Relaxed crystal structures

ZnTiNb2O8 (P2), relaxed in r2SCAN:
{"group": "P2", "cell": {"a": 4.699, "b": 5.687, "c": 4.958, "beta": 91.54}, "sites": [["Zn", "1a", 0, 0, 0], ["Ti", "1c", 0.5, 0.4727, 0], ["Nb", "1b", 0, 0.6172, 0.5], ["Nb", "1d", 0.5, 0.1098, 0.5], ["O", "2e", 0.2255, 0.9125, 0.3399], ["O", "2e", 0.2428, 0.6777, 0.8198], ["O", "2e", 0.2627, 0.4213, 0.3197], ["O", "2e", 0.291, 0.2021, 0.8141]]}

ZnTiNb2O8 (C2/c), relaxed in r2SCAN:
{"group": "C2/c", "cell": {"a": 9.341, "b": 11.384, "c": 4.983, "beta": 89.91}, "sites": [["Zn", "4e", 0, 0.662, 0.25], ["Ti", "4e", 0, 0.1603, 0.25], ["Nb", "8f", 0.2449, 0.4065, 0.2496], ["O", "8f", 0.1311, 0.0613, 0.0809], ["O", "8f", 0.1435, 0.4483, 0.5706], ["O", "8f", 0.1166, 0.3035, 0.0932], ["O", "8f", 0.1155, 0.1862, 0.5711]]}
